Relaxed structures from a DFT study of interstitial H near the interface of Hf0.5Zr0.5O2/SiO2 on Si(001)

They can include metastable forms and reference structures, such as a clean host or a free molecule. Learned potentials proposed many of the starting structures, and made any amorphous part.

A periodic cell (H9Hf34O260Si244Zr32, charge +1), relaxed in HSE06:
579
Lattice="10.8885 10.8885 0 -10.8885 10.8885 0 1.0861 -0.355 38.0228" pbc="T T T"
O 2.872 13.614 0.14
O -2.56 8.101 0.198
O -8.03 13.607 0.152
O -2.565 18.985 0.208
Si -1.423 9.261 0.275
Si -6.854 14.732 0.299
Si 4.045 14.739 0.299
Si -1.427 20.141 0.274
Si 1.604 1.719 0.433
Si 2.015 7.05 0.387
Si -6.782 9.38 0.436
Si 4.114 9.384 0.438
Si 1.612 12.619 0.417
Si 2.007 17.936 0.391
Si -3.68 6.967 0.505
Si -3.684 17.849 0.511
Si -1.706 3.561 0.634
Si -3.381 12.671 0.579
Si 7.506 12.678 0.604
Si -1.709 14.451 0.62
Si 0.249 8.144 1.554
Si -8.055 10.934 1.634
Si 2.836 10.941 1.627
Si 0.245 19.031 1.559
Si 3.03 5.454 1.728
Si -2.406 10.896 1.724
Si 8.484 10.892 1.727
Si -5.213 13.659 1.666
Si 5.675 13.668 1.68
Si 3.03 16.343 1.728
Si -2.572 5.38 1.808
Si -5.25 8.186 1.753
Si 5.639 8.185 1.759
Si -2.573 16.263 1.809
Si 0.109 2.753 1.867
Si 0.109 13.643 1.852
Si -1.097 6.79 3.003
Si -9.359 9.529 3.009
Si 1.533 9.533 3.003
Si -6.613 12.261 2.988
Si 4.273 12.264 2.991
Si -1.1 17.674 3.005
Si 1.563 4.153 3.078
Si -6.542 6.795 3.134
Si 4.345 6.794 3.136
Si -3.852 9.564 3.056
Si 7.036 9.563 3.06
Si 1.562 15.039 3.074
Si -1.101 1.283 3.2
Si -3.958 4.108 3.17
Si -1.098 12.176 3.193
Si -3.961 14.987 3.164
Si -2.535 2.703 4.443
Si 0.216 5.485 4.447
Si -7.973 8.186 4.392
Si -2.479 8.16 4.377
Si 2.915 8.188 4.39
Si -5.255 10.91 4.391
Si 5.633 10.912 4.392
Si -7.956 13.623 4.386
Si -2.534 13.59 4.439
Si 2.93 13.624 4.386
Si 0.217 16.371 4.446
Si -2.48 19.046 4.379
Si -5.242 5.465 4.546
Si -10.629 10.831 4.506
Si 0.26 10.833 4.5
Si -5.242 16.349 4.542
Si -1.153 4.088 5.778
Si 4.255 4.077 5.809
Si -3.828 6.833 5.811
Si 1.571 6.843 5.784
Si -6.601 9.54 5.767
Si -1.149 9.494 5.799
Si 4.287 9.54 5.766
Si -3.902 12.248 5.784
Si 6.985 12.249 5.785
Si -9.279 12.256 5.794
Si 1.608 12.256 5.793
Si -1.153 14.975 5.777
Si 4.254 14.967 5.809
Si -3.829 17.718 5.81
Si 1.571 17.729 5.785
Si -1.15 20.38 5.802
Si 0.217 2.726 7.137
Si 2.913 5.47 7.139
Si -5.224 8.19 7.143
Si 5.664 8.188 7.141
Si -2.522 10.883 7.117
Si 8.366 10.883 7.118
Si -5.247 13.614 7.144
Si 0.216 13.614 7.136
Si 5.64 13.615 7.145
Si 2.913 16.358 7.141
Si -2.493 5.446 7.169
Si 0.21 8.156 7.169
Si -7.933 10.903 7.165
Si 2.954 10.904 7.165
Si -2.493 16.333 7.169
Si 0.21 19.043 7.17
Si -1.17 1.36 8.478
Si -3.887 4.08 8.501
Si 1.563 4.114 8.493
Si -6.591 6.808 8.494
Si -1.142 6.805 8.54
Si 4.297 6.808 8.493
Si -9.315 9.527 8.502
Si -3.858 9.546 8.506
Si 1.573 9.528 8.502
Si 7.029 9.545 8.505
Si -1.17 12.248 8.478
Si -6.571 12.265 8.528
Si 4.316 12.265 8.528
Si -3.886 14.968 8.501
Si 1.563 15.002 8.494
Si -1.142 17.692 8.541
Si 2.956 2.784 9.841
Si 0.171 10.868 9.831
Si 11.06 10.868 9.831
Si 2.955 13.672 9.841
Si -5.238 5.445 9.864
Si 0.214 5.442 9.889
Si 5.65 5.445 9.864
Si -7.933 8.18 9.862
Si -2.519 8.177 9.882
Si 2.955 8.18 9.861
Si 8.369 8.176 9.881
Si -5.191 10.912 9.874
Si 5.697 10.911 9.873
Si -2.537 13.595 9.858
Si 8.351 13.595 9.857
Si 0.213 16.329 9.89
Si 1.564 1.379 11.074
Si 1.563 12.267 11.076
Si -1.2 4.085 11.198
Si -3.899 6.817 11.221
Si 1.588 6.822 11.221
Si 6.989 6.816 11.221
Si -6.53 9.533 11.201
Si 4.358 9.533 11.201
Si -1.201 14.973 11.2
Si 1.588 17.71 11.221
Si 4.318 4.106 11.274
Si -1.18 9.539 11.268
Si 9.708 9.539 11.267
Si -3.858 12.247 11.291
Si 7.03 12.247 11.29
Si 4.318 14.994 11.274
Si 0.176 2.654 12.435
Si -7.918 10.974 12.403
Si 2.97 10.974 12.404
Si 0.175 13.543 12.436
Si -2.548 5.465 12.575
Si 2.969 5.519 12.609
Si -5.204 8.181 12.636
Si 0.223 8.175 12.581
Si 5.685 8.181 12.636
Si -2.549 16.354 12.575
Si 2.968 16.407 12.609
Si 0.222 19.063 12.58
Si -2.554 10.851 12.701
Si 8.334 10.851 12.7
Si -5.208 13.621 12.661
Si 5.68 13.62 12.66
Si 1.533 4.045 13.707
Si -9.218 9.607 13.746
Si 1.67 9.607 13.746
Si 1.532 14.934 13.708
Si -1.157 6.82 13.931
Si -6.608 12.205 13.928
Si -1.101 12.214 13.932
Si 4.281 12.205 13.928
Si 9.788 12.214 13.93
Si -1.157 17.708 13.931
Si -3.874 15.015 14.027
Si 7.015 15.015 14.026
Si -6.633 6.924 14.053
Si 4.255 6.925 14.054
Si -3.881 9.481 14.153
Si 7.007 9.481 14.152
Si 2.625 2.523 15.066
Si 0.046 5.182 15.063
Si 2.624 13.411 15.067
Si 0.046 16.071 15.065
Si 0.567 0.19 15.164
Si -2.161 2.973 15.189
Si -7.605 8.781 15.219
Si 3.283 8.782 15.22
Si -5.788 10.406 15.23
Si 5.101 10.406 15.23
Si 0.566 11.079 15.164
Si -2.162 13.862 15.191
Si -5.029 5.772 15.319
Si 5.859 5.773 15.319
Si -2.645 7.849 15.47
Si 8.244 7.85 15.47
O 1.567 1.401 15.604
O 1.567 12.289 15.605
O -1.046 4.088 15.671
O -1.047 14.977 15.671
O -3.822 6.768 15.775
O 7.067 6.769 15.775
H 0.831 5.807 16.151
H 0.829 16.696 16.152
O 3.051 3.333 16.41
O 3.049 14.222 16.411
O -2.718 13.102 16.528
O 8.171 13.101 16.525
O 0.327 10.26 16.569
H -5.509 10.833 16.631
H 5.38 10.834 16.631
O 0.328 21.15 16.569
O 5.132 5.408 16.732
O 2.505 8.668 16.693
O 5.131 16.295 16.731
O 2.504 19.554 16.692
O -1.975 8.11 16.959
O -1.975 18.999 16.959
Si 1.299 9.377 17.537
Si 1.3 20.265 17.536
O -4.413 14.448 17.937
O 6.476 14.447 17.935
Si 2.587 3.399 17.954
O -0.847 5.942 18.001
Si -3.022 13.627 18.024
Si 7.866 13.625 18.021
Si 2.585 14.289 17.955
O -0.846 16.833 18.006
O 1.07 4.006 18.082
Si 5.313 4.66 18.139
O 1.07 14.898 18.085
Si 5.313 15.546 18.138
Si -1.09 7.531 18.198
O 0.347 8.267 18.226
Si -1.092 18.422 18.2
O 0.346 19.158 18.228
O -1.664 3.504 18.505
O -1.663 14.395 18.506
O 3.824 4.221 18.637
Si -0.384 4.52 18.64
O -8.235 12.81 18.579
O 2.65 12.811 18.579
O 3.824 15.107 18.637
Si -0.384 15.411 18.645
O -8.909 10.274 18.701
O 1.974 10.275 18.703
O -3.404 12.417 18.998
O 7.483 12.413 18.994
O -4.96 5.585 19.319
O 5.928 5.587 19.32
Si -8.828 11.664 19.527
Si 2.056 11.665 19.528
O -1.852 7.771 19.643
O -1.856 18.663 19.643
O 0.555 1.262 19.91
O 0.551 12.155 19.912
O -4.239 10.118 20.009
O 6.65 10.113 20.005
O -0.168 4.759 20.218
O -0.168 15.648 20.224
Si -3.364 11.47 20.289
Si 7.527 11.464 20.283
O -1.777 11.158 20.505
O 9.115 11.153 20.495
Si -4.521 5.223 20.833
Si -4.519 16.113 20.834
O -7.959 11.51 20.878
O 2.925 11.511 20.878
Si -0.502 1.039 21.082
O -3.07 4.593 21.127
Si -0.503 11.933 21.087
O -3.07 15.479 21.125
Si -1.676 8.018 21.237
Si -1.682 18.907 21.239
Hf -4.89 8.825 21.321
Hf 5.997 8.824 21.322
O -4.541 6.695 21.533
O 6.351 6.696 21.534
O -5.607 15.079 21.482
O 5.281 15.076 21.483
O -0.511 8.98 21.626
O -0.512 19.863 21.629
O 3.258 5.794 21.723
O -3.83 12.138 21.676
O 7.064 12.134 21.67
O 3.263 16.682 21.725
Zr -1.163 4.493 21.827
Zr -1.164 15.385 21.834
O -0.853 2.429 21.915
O -0.854 13.321 21.924
O -6.734 8.27 21.957
O 4.152 8.269 21.956
O -3.029 8.586 22.043
O 7.857 8.592 22.046
O -1.545 6.618 22.105
O -1.554 17.506 22.103
O 2.851 3.185 22.208
Si 3.892 4.4 22.241
O 1.559 7.723 22.209
O 2.849 14.074 22.21
Si 3.893 15.287 22.243
O 1.563 18.61 22.206
O 0.156 0.306 22.374
Si 3.024 7.217 22.432
O 0.159 11.199 22.376
Si 3.027 18.105 22.432
O -5.438 10.269 22.629
O 5.44 10.275 22.623
Hf -7.763 11.966 22.782
Hf 3.127 11.966 22.783
O 0.393 4.815 23.185
Zr 0.7 9.263 23.162
O 0.394 15.705 23.193
Zr 0.701 20.145 23.162
O -8.29 10.006 23.316
O 2.598 10.008 23.319
Zr -3.304 6.659 23.355
Zr -3.306 17.547 23.363
Hf -4.304 11.767 23.568
Hf 6.581 11.768 23.56
O -6.013 12.822 23.61
O 4.877 12.829 23.603
O 1.59 1.854 23.763
O 1.594 12.741 23.77
O 3.844 4.619 23.899
O -4.422 5.041 23.877
O 3.848 15.506 23.902
O -4.425 15.932 23.879
Hf -0.45 1.579 23.971
O -2.034 4.903 23.977
Hf -0.45 12.47 23.98
O -2.478 12.892 24.047
O 8.41 12.898 24.037
O -2.035 15.791 23.981
O 3.343 7.228 24.103
O -5.007 7.629 24.111
O 5.878 7.631 24.11
O 3.346 18.116 24.105
Hf 1.847 3.859 24.217
Zr -6.443 9.225 24.173
Zr 4.445 9.223 24.171
Hf 1.846 14.746 24.224
O 0.582 7.866 24.726
O 0.584 18.75 24.726
Zr -0.459 6.06 24.762
O -2.171 7.476 24.828
O -0.252 10.668 24.797
O 10.637 10.67 24.799
Zr -0.463 16.942 24.779
O -2.168 18.359 24.834
O 6.242 10.187 24.946
Hf 5.034 5.949 25.045
O -4.661 10.187 24.959
Hf 5.038 16.838 25.042
O 3.717 11.235 25.148
Zr -3.381 14.533 25.071
Zr 7.512 14.532 25.058
O -7.189 11.235 25.152
O 0.111 3.088 25.307
O 0.115 13.979 25.313
O 1.378 5.507 25.495
O 1.385 16.396 25.504
O -4.321 12.603 25.568
O 6.571 12.606 25.56
Zr -6.355 13.102 25.765
Zr 4.534 13.107 25.761
O 2.701 3.037 25.949
O 2.707 13.929 25.955
O -5.306 14.935 25.991
O 5.595 14.939 25.992
Hf 2.146 7.341 26.073
O -7.18 8.789 26.091
O 3.699 8.79 26.086
Hf 2.152 18.229 26.068
O -4.184 6.304 26.392
O 6.697 6.299 26.384
O -1.102 6.029 26.649
O 3.751 6.063 26.577
O -2.264 9.783 26.574
O 8.628 9.776 26.589
O 3.766 16.952 26.579
O -1.103 16.909 26.66
Hf -2.582 7.615 26.828
Hf 8.302 7.6 26.836
Hf -0.35 10.464 26.841
Hf 10.54 10.457 26.839
Zr -4.061 10.66 26.823
Zr 6.832 10.659 26.809
O 1.276 9.144 26.948
O 1.467 11.688 26.931
O 1.277 20.03 26.943
O 1.468 0.798 26.953
O -2.895 3.766 26.969
Zr -7.856 10.488 26.98
Zr 3.03 10.492 26.975
O -2.903 14.663 26.971
O -0.944 1.487 27.123
O -0.943 12.378 27.13
Hf 0.934 2.734 27.196
Hf 0.933 13.627 27.212
O -6.174 11.805 27.41
O 4.714 11.821 27.411
O 6.526 8.829 27.628
O -4.329 8.823 27.667
Zr -4.385 4.949 27.935
Zr -4.395 15.837 27.946
O 1.864 6.873 28.112
O -0.926 7.953 28.092
O 1.898 17.781 28.115
O -0.92 18.826 28.102
O -3.62 12.056 28.239
O 7.281 12.063 28.23
O -0.495 3.944 28.268
O -0.495 14.829 28.268
O 2.241 3.758 28.4
Hf 8.876 13.432 28.425
O 2.255 14.67 28.4
Hf -2.016 13.418 28.454
O -5.986 14.579 28.518
O 4.925 14.582 28.523
Zr 3.345 5.477 28.562
O -2.847 6.168 28.63
Zr 3.353 16.379 28.562
O -2.867 17.083 28.604
Hf -0.902 5.901 28.778
Hf -0.936 16.77 28.813
O -5.679 6.423 28.929
O 5.191 6.42 28.916
O 10.618 10.344 28.938
O -0.273 10.351 28.939
O -8.114 9.714 28.975
O 2.775 9.725 28.964
Zr 0.823 8.543 29.061
Zr 0.821 19.41 29.054
Zr -5.29 12.807 29.261
Zr 5.614 12.806 29.256
O 0.93 12.772 29.444
O 0.866 1.885 29.48
Hf -5.122 8.339 29.483
Hf 5.772 8.345 29.457
O -3.601 14.373 29.474
O 7.311 14.377 29.494
O -5.473 10.466 29.714
O 5.418 10.486 29.705
O -7.16 12.405 29.962
O 3.769 12.424 29.988
O 0.157 6.964 30.198
O 0.173 17.835 30.196
Hf 2.334 2.968 30.295
O -1.634 12.777 30.336
Hf 2.367 13.864 30.287
O 2.876 5.098 30.447
O 9.203 12.773 30.364
O 7.366 8.214 30.47
O 2.909 16.001 30.457
O -3.58 8.061 30.567
Hf -7.26 10.382 30.6
Hf 3.63 10.382 30.596
Zr 10.906 11.346 30.674
Zr 0.003 11.404 30.66
O -1.348 15.56 30.826
O -1.371 4.662 30.873
O -6.46 8.494 31.01
O 4.425 8.496 30.975
O 0.894 9.384 30.976
O 0.881 20.256 30.979
H -3.496 5.807 31.275
O -5.051 13.41 31.325
O 5.888 13.483 31.353
Zr 8.01 14.016 31.456
Zr -2.979 14.167 31.476
O 1.958 0.873 31.683
O 1.996 11.763 31.676
O 1.053 14.588 31.727
O 1.046 3.705 31.756
O -3.765 5.252 32.022
Si 7.697 8.401 32.034
Si -0.318 15.39 32.044
O 3.496 3.385 32.147
Si -0.311 4.52 32.075
Si -3.159 8.487 32.067
Hf 0.293 7.889 32.236
O 3.513 14.299 32.162
O -3.822 15.851 32.169
Hf 0.249 18.754 32.231
O 2.404 7.233 32.34
O -1.705 7.913 32.305
O -3.376 10.056 32.289
O 2.381 18.114 32.349
O -1.734 18.726 32.288
O 7.467 9.944 32.429
O 9.876 10.993 32.372
O -0.971 11.078 32.397
Zr 2.475 16.08 32.548
Zr 2.524 5.2 32.561
Si -6.061 13.502 32.6
Si 4.847 13.53 32.61
O 0.333 5.841 32.717
O 7.817 12.566 32.735
O -3.075 12.656 32.725
O 0.336 16.706 32.7
O -7.693 9.866 32.777
O 3.253 9.871 32.777
O 6.491 7.604 32.865
O 4.726 5.964 33.041
O -4.327 7.752 33.017
Hf 4.072 7.975 33.041
Si 8.418 11.105 33.049
Si -2.456 11.205 33.003
O -6.626 12.016 32.964
O 4.296 12.043 32.974
Hf -6.885 8.004 33.073
Si -8.141 11.393 33.076
Si 2.785 11.396 33.071
O 4.799 16.927 33.086
O -1.126 3.606 33.184
Si 6.37 5.953 33.202
O -1.101 14.492 33.169
Si -4.486 6.121 33.265
O -5.464 14.214 33.937
O 5.474 14.256 33.931
O 0.315 8.739 34.023
O 0.278 19.599 34.02
O 1.929 0.79 34.397
O 1.958 11.703 34.384
O 2.439 5.243 34.51
O 2.467 16.142 34.497
O -3.605 5.776 34.56
O -2.656 10.963 34.609
O -3.71 16.731 34.609
O 8.271 10.953 34.666
Si -0.878 3.429 34.846
Si -0.885 14.331 34.827
O 3.434 7.647 34.896
O 3.384 18.559 34.924
O 0.641 2.877 35.174
O 0.65 13.797 35.163
O -1.597 7.459 35.325
O -2.058 13.372 35.339
O 8.811 13.39 35.348
O -1.643 18.347 35.337
O 3.495 2.533 35.42
O -1.206 4.901 35.411
O 3.512 13.461 35.398
O -1.269 15.794 35.382
Si 1.973 1.945 35.547
Si 2.466 6.494 35.538
Si -0.113 8.163 35.459
Si 1.985 12.865 35.526
Si -5.77 13.692 35.47
Si 5.136 13.717 35.462
Si 2.435 17.377 35.545
Si -0.152 19.024 35.459
Si -2.343 6.054 35.587
Si -3.068 12.134 35.649
O -4.674 12.478 35.599
O 6.216 12.486 35.585
Si -2.413 16.944 35.58
Si 7.82 12.14 35.669
O 0.962 7.019 35.824
O 0.917 17.865 35.809
O -0.083 9.236 36.7
O -5.449 14.691 36.714
O 5.462 14.704 36.715
O -0.087 20.103 36.697
O 1.887 1.247 37
O 2.892 5.919 36.992
O 1.905 12.164 36.98
O 2.865 16.806 36.997
O -3.014 6.01 37.056
O -2.732 11.676 37.147
O -3.029 16.885 37.076
H -5.054 9.598 37.245
H 5.847 9.598 37.248
O 8.141 11.698 37.172
H -0.148 3.615 37.319
H -0.153 14.518 37.308
O -6.778 7.893 37.981
O 4.112 7.902 37.985
